Relaxed crystal structures

Cs2AgCuF8 (Immm), relaxed in r2SCAN+rVV10:
{"group": "Immm", "cell": {"a": 5.148, "b": 6.21, "c": 12.71}, "sites": [["Cs", "4i", 0, 0, 0.2136], ["Ag", "2b", 0, 0.5, 0.5], ["Cu", "2d", 0.5, 0, 0.5], ["F", "4g", 0, 0.2178, 0], ["F", "4j", 0.5, 0, 0.3617], ["F", "8l", 0, 0.2864, 0.391]]}

AgCuO2 (C2/m), relaxed in r2SCAN+rVV10:
{"group": "C2/m", "cell": {"a": 5.996, "b": 2.779, "c": 5.855, "beta": 107.93}, "sites": [["Cu", "2a", 0, 0, 0], ["Ag", "2d", 0, 0.5, 0.5], ["O", "4i", 0.6409, 0, 0.2026]]}

AgCu(CN)2 (R-3m), relaxed in r2SCAN+rVV10:
{"group": "R-3m", "cell": {"a": 5.778, "c": 10.003}, "sites": [["Ag", "3a", 0, 0, 0], ["Cu", "3b", 0, 0, 0.5], ["C", "6c", 0, 0, 0.2045], ["N", "6c", 0, 0, 0.3207]]}

NaAgCu2O4 (C2/m), relaxed in r2SCAN+rVV10:
{"group": "C2/m", "cell": {"a": 6.19, "b": 2.752, "c": 11.818, "beta": 115.34}, "sites": [["Ag", "2a", 0, 0, 0], ["Na", "2c", 0, 0, 0.5], ["Cu", "4i", 0.5435, 0, 0.2581], ["O", "4i", 0.8867, 0, 0.1499], ["O", "4i", 0.1934, 0, 0.3656]]}

CuAgC6I2 (R3m), relaxed in r2SCAN+rVV10:
{"group": "R3m", "cell": {"a": 4.253, "c": 33.443}, "sites": [["C", "18c", 0.3335, 0, 0], ["I", "3a", 0, 0, 0.1058], ["I", "3a", 0, 0, 0.8942], ["Ag", "3a", 0, 0, 0.1869], ["Cu", "3a", 0, 0, 0.8111]]}

LiAgCu2O4 (C2/m), relaxed in r2SCAN+rVV10:
{"group": "C2/m", "cell": {"a": 5.75, "b": 2.736, "c": 11.407, "beta": 112.61}, "sites": [["Ag", "2a", 0, 0, 0], ["Li", "2c", 0, 0, 0.5], ["Cu", "4i", 0.5753, 0, 0.276], ["O", "4i", 0.9159, 0, 0.1667], ["O", "4i", 0.2219, 0, 0.3871]]}

Na2AgCu3O6 (C2/m), relaxed in r2SCAN+rVV10:
{"group": "C2/m", "cell": {"a": 6.23, "b": 2.743, "c": 17.854, "beta": 117.41}, "sites": [["Ag", "2a", 0, 0, 0], ["Na", "4i", 0.0326, 0, 0.3365], ["Cu", "4i", 0.559, 0, 0.1735], ["Cu", "2d", 0, 0.5, 0.5], ["O", "4i", 0.895, 0, 0.1003], ["O", "4i", 0.216, 0, 0.2461], ["O", "4i", 0.8498, 0, 0.4264]]}

Na3AgCu2O6 (C2/m), relaxed in r2SCAN+rVV10:
{"group": "C2/m", "cell": {"a": 6.31, "b": 8.453, "c": 6.146, "beta": 121.23}, "sites": [["Ag", "2a", 0, 0, 0], ["Cu", "4g", 0, 0.3384, 0], ["Na", "2d", 0, 0.5, 0.5], ["Na", "4h", 0, 0.1648, 0.5], ["O", "4i", 0.659, 0, 0.2254], ["O", "8j", 0.1673, 0.1814, 0.2345]]}

K2AgCuO4 (Amm2), relaxed in r2SCAN+rVV10:
{"group": "Amm2", "cell": {"a": 5.678, "b": 4.148, "c": 11.853}, "sites": [["Cu", "2a", 0, 0, 0], ["Ag", "2b", 0.5, 0, 0.0054], ["O", "4c", 0.2266, 0, 0.1097], ["O", "4c", 0.2368, 0, 0.8954], ["K", "2a", 0, 0, 0.7069], ["K", "2b", 0.5, 0, 0.2949]]}

K3AgCu2O6 (P-1), relaxed in r2SCAN+rVV10:
{"group": "P-1", "cell": {"a": 4.534, "b": 6.682, "c": 7.266, "alpha": 126.05, "beta": 97.8, "gamma": 96.75}, "sites": [["Ag", "1a", 0, 0, 0], ["Cu", "2i", 0.6609, 0.3389, -0.0005], ["K", "1h", 0.5, 0.5, 0.5], ["K", "2i", 0.8362, 0.1668, 0.4997], ["O", "2i", 0.5705, 0.6412, 0.2127], ["O", "2i", 0.8913, 0.33, 0.2218], ["O", "2i", 0.2571, 0.967, 0.2228]]}

K2AgCuO4 (Cmmm), relaxed in r2SCAN+rVV10:
{"group": "Cmmm", "cell": {"a": 5.753, "b": 7.038, "c": 5.713}, "sites": [["Cu", "2a", 0, 0, 0], ["Ag", "2b", 0.5, 0, 0], ["O", "8o", 0.2308, 0, 0.2213], ["K", "4j", 0, 0.2541, 0.5]]}

K2AgCuO4 (Pmmm), relaxed in r2SCAN+rVV10:
{"group": "Pmmm", "cell": {"a": 5.751, "b": 3.536, "c": 5.713}, "sites": [["Cu", "1a", 0, 0, 0], ["Ag", "1b", 0.5, 0, 0], ["O", "4w", 0.2318, 0, 0.2213], ["K", "1g", 0, 0.5, 0.5], ["K", "1h", 0.5, 0.5, 0.5]]}

Na3AgCu2O6 (P-1), relaxed in r2SCAN+rVV10:
{"group": "P-1", "cell": {"a": 3.449, "b": 8.455, "c": 6.147, "alpha": 89.82, "beta": 118.25, "gamma": 65.99}, "sites": [["Ag", "1a", 0, 0, 0], ["Cu", "2i", 0.0067, 0.3379, 0.0008], ["Na", "1g", 0, 0.5, 0.5], ["Na", "2i", 0.0147, 0.1699, 0.4998], ["O", "2i", 0.3219, 0.447, 0.2239], ["O", "2i", 0.3473, 0.1235, 0.2356], ["O", "2i", 0.3187, 0.764, 0.2355]]}

Na3AgCu2O6 (Pmmm), relaxed in r2SCAN+rVV10:
{"group": "Pmmm", "cell": {"a": 8.249, "b": 3.176, "c": 5.348}, "sites": [["Ag", "1a", 0, 0, 0], ["Cu", "2i", 0.3384, 0, 0], ["O", "4w", 0.1816, 0, 0.243], ["O", "2s", 0.5, 0, 0.2309], ["Na", "1g", 0, 0.5, 0.5], ["Na", "2l", 0.3362, 0.5, 0.5]]}
